Relaxed point defects in CdP2 (P43212)

Each is one defect in a periodic cell, named by the atoms that it adds and removes. Nearby atoms may have rearranged, and its site needn't be the most stable one. Unless it was free, the lattice is the bulk crystal's, which may come from another functional.

One interstitial F atom (Cd32FP64, charge +1), relaxed in HSE06:
97
Lattice="10.6356 0 0 0 10.6356 0 0 0 19.8375" pbc="T T T"
F 1.953 5.239 0.671
Cd 3.376 0.752 0.928
Cd 8.656 0.795 0.985
Cd 8.632 6.14 0.959
Cd 3.924 6.603 1.008
P 6.872 4.265 1.328
P 1.546 9.599 1.311
P 6.839 9.599 1.32
P 1.182 3.98 1.4
P 2.628 2.781 2.438
P 7.873 2.753 2.5
P 2.586 8.128 2.52
P 7.886 8.104 2.485
P 5.229 10.511 2.52
P 10.554 10.484 2.496
P 5.331 5.196 2.574
P 10.444 5.173 2.602
P 9.473 3.629 3.74
P 4.158 3.747 3.675
P 4.201 9.034 3.715
P 9.518 8.992 3.672
Cd 0.699 1.798 4.006
Cd 5.969 1.859 4.032
Cd 0.705 7.174 4.053
Cd 6.044 7.216 4.088
Cd 8.793 9.954 5.943
Cd 3.487 4.649 5.985
Cd 8.794 4.621 5.998
Cd 3.489 9.962 5.982
P 1.653 1.137 6.271
P 6.949 1.135 6.279
P 1.648 6.449 6.296
P 6.977 6.447 6.31
P 0.14 0.106 7.425
P 5.459 0.102 7.457
P 7.839 2.743 7.493
P 2.531 2.759 7.473
P 0.14 5.421 7.455
P 5.461 5.422 7.46
P 2.533 8.078 7.485
P 7.859 8.083 7.488
P 1.026 3.789 8.637
P 6.335 3.785 8.645
P 1.024 9.121 8.629
P 6.346 9.111 8.642
Cd 4.499 1.977 8.986
Cd 9.827 1.971 8.978
Cd 4.508 7.303 8.993
Cd 9.829 7.307 8.989
Cd 1.987 4.489 10.9
Cd 7.302 4.492 10.9
Cd 1.982 9.808 10.898
Cd 7.307 9.814 10.898
P 3.791 1.011 11.234
P 9.118 1.012 11.231
P 3.799 6.326 11.237
P 9.118 6.325 11.232
P 0.105 0.125 12.423
P 5.422 0.124 12.415
P 2.761 2.518 12.397
P 8.081 2.519 12.388
P 0.106 5.437 12.425
P 5.423 5.44 12.43
P 2.762 7.832 12.396
P 8.082 7.834 12.385
P 1.134 1.629 13.585
P 6.452 1.63 13.572
P 1.141 6.938 13.589
P 6.459 6.948 13.583
Cd 4.639 3.465 13.925
Cd 9.96 3.464 13.913
Cd 4.646 8.786 13.911
Cd 9.969 8.773 13.898
Cd 7.186 0.648 15.799
Cd 1.844 0.672 15.834
Cd 7.192 5.964 15.815
Cd 1.851 5.994 15.854
P 3.688 4.18 16.196
P 9.023 4.157 16.188
P 3.69 9.515 16.166
P 9.016 9.458 16.159
P 8.089 2.532 17.35
P 5.224 5.195 17.325
P 10.502 10.493 17.329
P 5.199 10.554 17.309
P 2.81 2.545 17.381
P 10.517 5.187 17.368
P 8.143 7.835 17.359
P 2.822 7.886 17.365
P 4.405 6.9 18.44
P 9.545 1.434 18.517
P 4.321 1.518 18.534
P 9.639 6.824 18.556
Cd 0.74 3.173 18.743
Cd 6.224 8.726 18.815
Cd 6.154 3.33 18.882
Cd 0.844 8.635 18.874

One interstitial F atom (Cd32FP64, atomic moments summing to 0.6 μB), relaxed in HSE06:
97
Lattice="10.6356 0 0 0 10.6356 0 0 0 19.8375" pbc="T T T"
F 6.469 6.469 0.001
Cd 3.379 6.133 0.942
Cd 8.577 6.138 0.897
Cd 3.355 0.813 0.964
Cd 8.657 0.817 0.975
P 1.525 4.293 1.304
P 1.545 9.598 1.293
P 6.846 9.643 1.326
P 6.881 4.165 1.368
P 2.563 2.786 2.47
P 5.229 5.119 2.472
P 10.499 5.161 2.474
P 2.567 8.082 2.46
P 7.904 8.133 2.461
P 5.209 10.497 2.518
P 10.563 10.493 2.483
P 7.876 2.694 2.573
P 4.182 3.661 3.682
P 9.522 3.654 3.686
P 4.188 8.968 3.658
P 9.524 9.003 3.662
Cd 6.028 7.129 3.944
Cd 0.697 1.824 4.005
Cd 0.668 7.13 3.974
Cd 5.948 1.796 4.062
Cd 3.453 4.624 5.925
Cd 8.777 4.613 5.93
Cd 3.474 9.924 5.918
Cd 8.793 9.943 5.916
P 6.936 6.424 6.247
P 1.635 1.105 6.27
P 6.942 1.097 6.294
P 1.613 6.429 6.258
P 0.122 0.083 7.428
P 5.435 0.068 7.448
P 0.114 5.396 7.426
P 5.434 5.396 7.414
P 2.51 8.052 7.449
P 7.831 8.052 7.436
P 2.519 2.738 7.454
P 7.829 2.736 7.466
P 1.008 3.769 8.611
P 6.319 3.775 8.615
P 1.004 9.084 8.611
P 6.329 9.068 8.618
Cd 9.792 7.275 8.95
Cd 4.481 1.96 8.962
Cd 9.801 1.959 8.962
Cd 4.481 7.264 8.951
Cd 1.96 4.482 10.872
Cd 7.263 4.481 10.883
Cd 1.959 9.801 10.873
Cd 7.274 9.792 10.883
P 3.769 1.009 11.224
P 9.084 1.004 11.224
P 3.775 6.319 11.218
P 9.067 6.329 11.215
P 0.083 0.121 12.406
P 5.395 0.112 12.407
P 2.738 2.52 12.38
P 8.052 2.51 12.385
P 0.067 5.435 12.385
P 5.395 5.434 12.42
P 2.736 7.829 12.368
P 8.051 7.83 12.398
P 1.097 6.942 13.54
P 1.104 1.635 13.563
P 6.429 1.612 13.575
P 6.424 6.936 13.587
Cd 4.624 3.453 13.91
Cd 9.924 3.475 13.915
Cd 4.612 8.777 13.904
Cd 9.942 8.792 13.918
Cd 1.824 0.697 15.829
Cd 1.796 5.948 15.772
Cd 7.129 0.668 15.859
Cd 7.129 6.027 15.888
P 3.654 9.522 16.148
P 3.66 4.182 16.152
P 8.968 4.188 16.176
P 9.001 9.524 16.172
P 10.497 5.208 17.316
P 2.694 7.877 17.261
P 2.786 2.563 17.364
P 8.081 2.566 17.372
P 5.119 5.23 17.36
P 8.131 7.903 17.372
P 5.162 10.5 17.361
P 10.492 10.563 17.351
P 4.293 1.526 18.53
P 9.597 1.545 18.54
P 9.643 6.845 18.507
P 4.165 6.88 18.465
Cd 0.813 3.354 18.87
Cd 6.134 3.381 18.89
Cd 6.137 8.574 18.938
Cd 0.816 8.657 18.858

One interstitial F atom (Cd32FP64, charge -1), relaxed in HSE06:
97
Lattice="10.6356 0 0 0 10.6356 0 0 0 19.8375" pbc="T T T"
F 6.479 6.477 0.001
Cd 3.381 6.116 0.93
Cd 8.58 6.114 0.898
Cd 3.354 0.812 0.954
Cd 8.662 0.819 0.978
P 1.521 4.29 1.318
P 1.545 9.591 1.297
P 6.848 9.641 1.328
P 6.897 4.161 1.36
P 2.564 2.776 2.467
P 5.239 5.124 2.465
P 10.509 5.166 2.487
P 2.572 8.078 2.457
P 7.901 8.123 2.457
P 5.208 10.497 2.52
P 10.562 10.492 2.489
P 7.877 2.693 2.573
P 4.185 3.666 3.665
P 9.531 3.653 3.686
P 4.192 8.965 3.66
P 9.516 9.001 3.659
Cd 6.02 7.112 3.929
Cd 0.702 1.823 3.994
Cd 5.953 1.806 4.049
Cd 0.672 7.135 3.968
Cd 3.453 4.625 5.905
Cd 8.778 4.616 5.916
Cd 3.471 9.921 5.912
Cd 8.786 9.939 5.911
P 6.933 6.429 6.245
P 1.633 1.105 6.268
P 6.936 1.099 6.292
P 1.611 6.433 6.259
P 0.121 0.083 7.425
P 5.431 0.068 7.447
P 0.114 5.399 7.427
P 5.433 5.398 7.411
P 7.829 8.053 7.439
P 2.518 2.741 7.45
P 7.827 2.738 7.463
P 2.509 8.052 7.454
P 1.009 3.771 8.611
P 6.318 3.776 8.614
P 1.004 9.089 8.615
P 6.328 9.073 8.621
Cd 9.792 7.279 8.949
Cd 4.479 1.961 8.959
Cd 9.802 1.96 8.957
Cd 4.482 7.264 8.951
Cd 1.96 4.48 10.876
Cd 7.263 4.483 10.882
Cd 1.96 9.8 10.878
Cd 7.279 9.793 10.884
P 3.77 1.009 11.223
P 9.089 1.005 11.22
P 3.776 6.318 11.219
P 9.072 6.328 11.212
P 0.083 0.119 12.409
P 5.399 0.114 12.406
P 2.742 2.519 12.384
P 8.052 2.51 12.38
P 0.067 5.431 12.387
P 5.397 5.434 12.423
P 2.737 7.826 12.372
P 8.053 7.829 12.394
P 1.098 6.936 13.543
P 1.106 1.633 13.564
P 6.432 1.611 13.574
P 6.43 6.933 13.589
Cd 4.625 3.454 13.929
Cd 9.922 3.471 13.921
Cd 4.616 8.778 13.918
Cd 9.938 8.785 13.923
Cd 1.822 0.702 15.84
Cd 1.805 5.954 15.785
Cd 7.132 0.67 15.865
Cd 7.114 6.018 15.904
P 3.653 9.531 16.147
P 3.664 4.185 16.169
P 8.967 4.191 16.173
P 8.999 9.515 16.174
P 10.497 5.208 17.314
P 2.693 7.879 17.26
P 5.165 10.508 17.349
P 10.49 10.561 17.344
P 2.777 2.562 17.367
P 8.077 2.571 17.374
P 5.123 5.239 17.367
P 8.123 7.9 17.377
P 4.292 1.522 18.517
P 9.591 1.546 18.535
P 9.641 6.848 18.506
P 4.161 6.895 18.472
Cd 0.812 3.353 18.879
Cd 6.118 3.384 18.902
Cd 6.114 8.577 18.937
Cd 0.819 8.663 18.855
